Relaxed structures from a DFT study of the reaction Sn* + ZrCl4(g) → [1 Zr in Sn's place]* + SnCl4(g) at a top Sn atom (originally bonded to 5 O) on bare rutile SnO2(110)

They can include metastable forms and reference structures, such as a clean host or a free molecule. Learned potentials proposed many of the starting structures, and made any amorphous part.

A slab (O96Sn47Zr), relaxed in r2SCAN+rVV10 with the first 72 atoms held:
144
Lattice="11.7086 0 0 4.0184 10.9974 0 0 0 32.5" pbc="T T F"
O 7.163 0.916 6
O 9.784 2.749 6
O 12.405 4.582 6
O 3.318 6.415 6
O 5.939 8.248 6
O 8.56 10.081 6
Sn 5.852 0 7.164
Sn 8.473 1.833 7.164
Sn 11.095 3.666 7.164
Sn 13.716 5.498 7.164
Sn 4.628 7.331 7.164
Sn 7.25 9.164 7.164
O 9.682 0.104 7.285
O 4.644 1.728 7.286
O 12.303 1.937 7.285
O 7.265 3.561 7.286
O 3.216 3.77 7.285
O 9.886 5.394 7.286
O 5.837 5.603 7.285
O 12.507 7.226 7.286
O 8.458 7.436 7.285
O 3.42 9.059 7.286
O 11.079 9.269 7.285
O 6.041 10.892 7.286
Sn 11.706 0 7.57
Sn 2.619 1.833 7.57
Sn 5.24 3.666 7.57
Sn 7.861 5.498 7.57
Sn 10.482 7.331 7.57
Sn 13.104 9.164 7.57
O 7.163 0.916 8.616
O 9.784 2.749 8.616
O 12.405 4.582 8.616
O 3.318 6.415 8.616
O 5.939 8.248 8.616
O 8.56 10.08 8.616
O 11.706 0 9.556
O 2.619 1.833 9.556
O 5.24 3.666 9.556
O 7.861 5.499 9.556
O 10.482 7.332 9.556
O 13.103 9.165 9.556
Sn 7.163 0.916 10.634
Sn 9.784 2.749 10.634
Sn 12.405 4.582 10.634
Sn 3.317 6.415 10.634
Sn 5.939 8.248 10.634
Sn 8.56 10.081 10.634
O 9.226 0.756 10.745
O 5.099 1.077 10.744
O 11.847 2.589 10.745
O 7.72 2.91 10.744
O 2.76 4.421 10.745
O 10.341 4.743 10.744
O 5.381 6.254 10.745
O 12.962 6.576 10.744
O 8.002 8.087 10.745
O 3.875 8.409 10.744
O 10.623 9.92 10.745
O 6.496 10.242 10.744
Sn 1.308 0.916 10.898
Sn 3.929 2.749 10.898
Sn 6.551 4.582 10.898
Sn 9.172 6.415 10.898
Sn 11.793 8.248 10.898
Sn 14.414 10.081 10.898
O 11.706 0 12.166
O 2.619 1.833 12.166
O 5.24 3.666 12.166
O 7.861 5.498 12.166
O 10.482 7.331 12.166
O 13.104 9.164 12.166
O 7.16 0.914 12.718
O 9.777 2.745 12.713
O 12.405 4.582 12.722
O 3.324 6.42 12.713
O 5.941 8.25 12.718
O 8.56 10.081 12.718
Sn 8.468 1.829 13.988
Sn 11.085 3.659 13.973
Sn 2.016 5.505 13.973
Sn 4.633 7.335 13.988
Sn 7.25 9.165 13.987
Sn 9.869 10.996 13.987
O 9.641 0.16 14.136
O 4.68 1.674 14.143
O 12.262 2.001 14.14
O 7.302 3.504 14.138
O 3.17 3.831 14.141
O 9.93 5.333 14.14
O 5.799 5.661 14.136
O 12.549 7.164 14.14
O 8.422 7.49 14.144
O 3.46 9.005 14.138
O 11.04 9.321 14.144
O 6.079 10.84 14.143
Sn 11.704 0.002 14.253
Sn 2.619 1.833 14.253
Sn 5.239 3.669 14.253
Sn 7.862 5.496 14.253
Sn 10.484 7.33 14.253
Sn 13.106 9.164 14.253
O 7.157 0.912 15.329
O 9.78 2.746 15.321
O 3.322 6.418 15.321
O 5.944 8.252 15.329
O 8.559 10.082 15.326
O 12.402 4.586 15.351
O 11.701 0.002 16.267
O 2.595 1.866 16.269
O 5.24 3.672 16.267
O 7.859 5.496 16.267
O 10.514 7.286 16.27
O 13.107 9.165 16.268
Sn 7.149 0.907 17.316
Sn 9.76 2.726 17.31
Zr 12.393 4.599 17.305
Sn 3.347 6.429 17.31
Sn 5.952 8.258 17.316
Sn 8.557 10.085 17.312
O 9.17 0.795 17.593
O 5.126 1.023 17.595
O 11.765 2.623 17.609
O 7.74 2.842 17.592
O 2.756 4.51 17.609
O 10.33 4.649 17.611
O 5.363 6.321 17.592
O 13.054 6.554 17.611
O 7.977 8.147 17.595
O 3.931 8.366 17.591
O 10.576 9.964 17.596
O 6.538 10.198 17.595
Sn 1.29 0.926 17.725
Sn 3.927 2.769 17.725
Sn 6.551 4.581 17.725
Sn 9.169 6.398 17.725
Sn 11.81 8.245 17.725
Sn 14.415 10.08 17.725
O 2.596 1.866 18.879
O 5.26 3.646 18.892
O 7.837 5.523 18.893
O 10.514 7.287 18.877
O 13.089 9.196 18.893
O 4.028 10.972 18.892

A slab (O96Sn47Zr), relaxed in r2SCAN+rVV10 with the first 72 atoms held:
144
Lattice="11.7086 0 0 4.0184 10.9974 0 0 0 32.5" pbc="T T F"
O 7.163 0.916 6
O 9.784 2.749 6
O 12.405 4.582 6
O 3.318 6.415 6
O 5.939 8.248 6
O 8.56 10.081 6
Sn 5.852 0 7.164
Sn 8.473 1.833 7.164
Sn 11.095 3.666 7.164
Sn 13.716 5.498 7.164
Sn 4.628 7.331 7.164
Sn 7.25 9.164 7.164
O 9.682 0.104 7.285
O 4.644 1.728 7.286
O 12.303 1.937 7.285
O 7.265 3.561 7.286
O 3.216 3.77 7.285
O 9.886 5.394 7.286
O 5.837 5.603 7.285
O 12.507 7.226 7.286
O 8.458 7.436 7.285
O 3.42 9.059 7.286
O 11.079 9.269 7.285
O 6.041 10.892 7.286
Sn 11.706 0 7.57
Sn 2.619 1.833 7.57
Sn 5.24 3.666 7.57
Sn 7.861 5.498 7.57
Sn 10.482 7.331 7.57
Sn 13.104 9.164 7.57
O 7.163 0.916 8.616
O 9.784 2.749 8.616
O 12.405 4.582 8.616
O 3.318 6.415 8.616
O 5.939 8.248 8.616
O 8.56 10.08 8.616
O 11.706 0 9.556
O 2.619 1.833 9.556
O 5.24 3.666 9.556
O 7.861 5.499 9.556
O 10.482 7.332 9.556
O 13.103 9.165 9.556
Sn 7.163 0.916 10.634
Sn 9.784 2.749 10.634
Sn 12.405 4.582 10.634
Sn 3.317 6.415 10.634
Sn 5.939 8.248 10.634
Sn 8.56 10.081 10.634
O 9.226 0.756 10.745
O 5.099 1.077 10.744
O 11.847 2.589 10.745
O 7.72 2.91 10.744
O 2.76 4.421 10.745
O 10.341 4.743 10.744
O 5.381 6.254 10.745
O 12.962 6.576 10.744
O 8.002 8.087 10.745
O 3.875 8.409 10.744
O 10.623 9.92 10.745
O 6.496 10.242 10.744
Sn 1.308 0.916 10.898
Sn 3.929 2.749 10.898
Sn 6.551 4.582 10.898
Sn 9.172 6.415 10.898
Sn 11.793 8.248 10.898
Sn 14.414 10.081 10.898
O 11.706 0 12.166
O 2.619 1.833 12.166
O 5.24 3.666 12.166
O 7.861 5.498 12.166
O 10.482 7.331 12.166
O 13.104 9.164 12.166
O 7.147 0.928 12.715
O 9.78 2.781 12.719
O 12.393 4.6 12.747
O 3.288 6.43 12.719
O 5.933 8.267 12.715
O 8.55 10.095 12.721
Sn 5.845 0.008 13.99
Sn 8.467 1.835 13.969
Sn 11.09 3.681 14.028
Sn 13.702 5.508 14.028
Sn 4.629 7.338 13.969
Sn 7.244 9.174 13.99
O 9.64 0.162 14.084
O 12.269 2.014 14.142
O 3.155 3.829 14.142
O 5.797 5.662 14.084
O 8.412 7.498 14.11
O 11.037 9.334 14.109
O 4.68 1.683 14.163
O 7.294 3.503 14.17
O 9.912 5.35 14.178
Sn 7.845 5.505 14.234
O 12.539 7.188 14.178
Sn 10.467 7.353 14.226
O 3.464 9.013 14.17
Sn 13.103 9.182 14.234
O 6.071 10.843 14.163
Sn 11.695 0.021 14.256
Sn 2.614 1.839 14.262
Sn 5.224 3.683 14.256
O 7.175 0.878 15.333
O 9.8 2.66 15.302
O 3.395 6.369 15.302
O 5.97 8.223 15.332
O 8.57 10.067 15.335
O 12.359 4.648 15.427
O 7.766 5.568 16.243
O 10.425 7.413 16.244
O 13.071 9.278 16.243
O 11.657 0.078 16.278
O 2.608 1.848 16.283
O 5.184 3.739 16.278
Sn 7.154 0.864 17.322
Sn 9.807 2.612 17.286
O 10.17 4.564 17.322
Sn 3.438 6.346 17.286
O 13.189 6.675 17.322
Sn 5.99 8.238 17.322
Sn 8.54 10.109 17.32
Zr 12.194 4.884 17.437
O 7.756 2.8 17.543
O 3.965 8.337 17.542
O 5.142 1.029 17.571
Sn 9.158 6.341 17.621
Sn 11.868 8.236 17.621
O 6.526 10.184 17.57
O 9.161 0.735 17.671
Sn 1.275 0.981 17.737
O 11.789 2.724 17.716
Sn 3.88 2.803 17.737
O 2.654 4.523 17.717
Sn 6.579 4.535 17.731
O 5.423 6.309 17.672
O 8.037 8.147 17.707
O 10.556 9.908 17.707
Sn 14.449 10.038 17.731
O 10.981 6.619 18.552
O 2.656 1.78 18.905
O 5.258 3.64 18.893
O 7.906 5.475 18.877
O 13.111 9.114 18.877
O 4.035 10.972 18.893

A slab (O96Sn47Zr), relaxed in r2SCAN+rVV10 with the first 72 atoms held:
144
Lattice="11.7086 0 0 4.0184 10.9974 0 0 0 32.5" pbc="T T F"
O 7.163 0.916 6
O 9.784 2.749 6
O 12.405 4.582 6
O 3.318 6.415 6
O 5.939 8.248 6
O 8.56 10.081 6
Sn 5.852 0 7.164
Sn 8.473 1.833 7.164
Sn 11.095 3.666 7.164
Sn 13.716 5.498 7.164
Sn 4.628 7.331 7.164
Sn 7.25 9.164 7.164
O 9.682 0.104 7.285
O 4.644 1.728 7.286
O 12.303 1.937 7.285
O 7.265 3.561 7.286
O 3.216 3.77 7.285
O 9.886 5.394 7.286
O 5.837 5.603 7.285
O 12.507 7.226 7.286
O 8.458 7.436 7.285
O 3.42 9.059 7.286
O 11.079 9.269 7.285
O 6.041 10.892 7.286
Sn 11.706 0 7.57
Sn 2.619 1.833 7.57
Sn 5.24 3.666 7.57
Sn 7.861 5.498 7.57
Sn 10.482 7.331 7.57
Sn 13.104 9.164 7.57
O 7.163 0.916 8.616
O 9.784 2.749 8.616
O 12.405 4.582 8.616
O 3.318 6.415 8.616
O 5.939 8.248 8.616
O 8.56 10.08 8.616
O 11.706 0 9.556
O 2.619 1.833 9.556
O 5.24 3.666 9.556
O 7.861 5.499 9.556
O 10.482 7.332 9.556
O 13.103 9.165 9.556
Sn 7.163 0.916 10.634
Sn 9.784 2.749 10.634
Sn 12.405 4.582 10.634
Sn 3.317 6.415 10.634
Sn 5.939 8.248 10.634
Sn 8.56 10.081 10.634
O 9.226 0.756 10.745
O 5.099 1.077 10.744
O 11.847 2.589 10.745
O 7.72 2.91 10.744
O 2.76 4.421 10.745
O 10.341 4.743 10.744
O 5.381 6.254 10.745
O 12.962 6.576 10.744
O 8.002 8.087 10.745
O 3.875 8.409 10.744
O 10.623 9.92 10.745
O 6.496 10.242 10.744
Sn 1.308 0.916 10.898
Sn 3.929 2.749 10.898
Sn 6.551 4.582 10.898
Sn 9.172 6.415 10.898
Sn 11.793 8.248 10.898
Sn 14.414 10.081 10.898
O 11.706 0 12.166
O 2.619 1.833 12.166
O 5.24 3.666 12.166
O 7.861 5.498 12.166
O 10.482 7.331 12.166
O 13.104 9.164 12.166
O 7.167 0.898 12.715
O 9.812 2.735 12.719
O 12.417 4.565 12.747
O 3.321 6.384 12.719
O 5.954 8.238 12.715
O 8.569 10.068 12.721
Sn 8.472 1.827 13.969
Sn 11.107 3.657 14.027
Sn 2.011 5.483 14.027
Sn 4.634 7.33 13.969
Sn 7.256 9.157 13.99
Sn 9.876 10.989 13.99
O 4.689 1.667 14.11
O 7.304 3.503 14.085
O 9.946 5.336 14.143
O 12.541 7.151 14.143
O 3.461 9.003 14.085
O 6.083 10.828 14.11
O 9.637 0.152 14.169
Sn 2.634 1.812 14.226
O 12.27 1.977 14.177
Sn 5.255 3.66 14.234
O 3.189 3.815 14.177
O 5.807 5.661 14.169
O 8.421 7.482 14.162
O 11.049 9.319 14.162
Sn 4.016 10.981 14.234
Sn 7.877 5.482 14.256
Sn 10.487 7.325 14.262
Sn 13.114 9.144 14.256
O 7.131 0.941 15.333
O 9.706 2.795 15.302
O 3.301 6.504 15.302
O 5.926 8.286 15.333
O 8.55 10.095 15.335
O 12.45 4.517 15.427
O 2.675 1.753 16.244
O 5.334 3.598 16.243
O 4.047 10.886 16.243
O 7.916 5.427 16.278
O 10.493 7.316 16.283
O 13.152 9.088 16.278
Sn 7.11 0.927 17.322
O 11.621 2.49 17.326
Sn 9.662 2.819 17.286
O 2.931 4.601 17.326
Sn 3.294 6.553 17.286
Sn 5.946 8.301 17.322
Sn 8.579 10.053 17.32
Zr 12.615 4.281 17.436
O 9.135 0.828 17.545
O 5.345 6.365 17.545
Sn 1.234 0.929 17.622
Sn 3.943 2.824 17.621
O 7.959 8.136 17.572
O 10.593 9.978 17.572
O 5.064 1.018 17.706
O 7.677 2.856 17.67
Sn 6.522 4.63 17.731
O 10.448 4.643 17.714
Sn 9.221 6.363 17.737
O 13.02 6.441 17.714
Sn 11.825 8.184 17.737
O 3.94 8.43 17.67
Sn 14.378 10.124 17.731
O 6.563 10.254 17.706
O 2.122 2.544 18.554
O 11.7 0.048 18.877
O 5.197 3.688 18.877
O 7.844 5.524 18.893
O 10.446 7.384 18.905
O 13.085 9.189 18.893
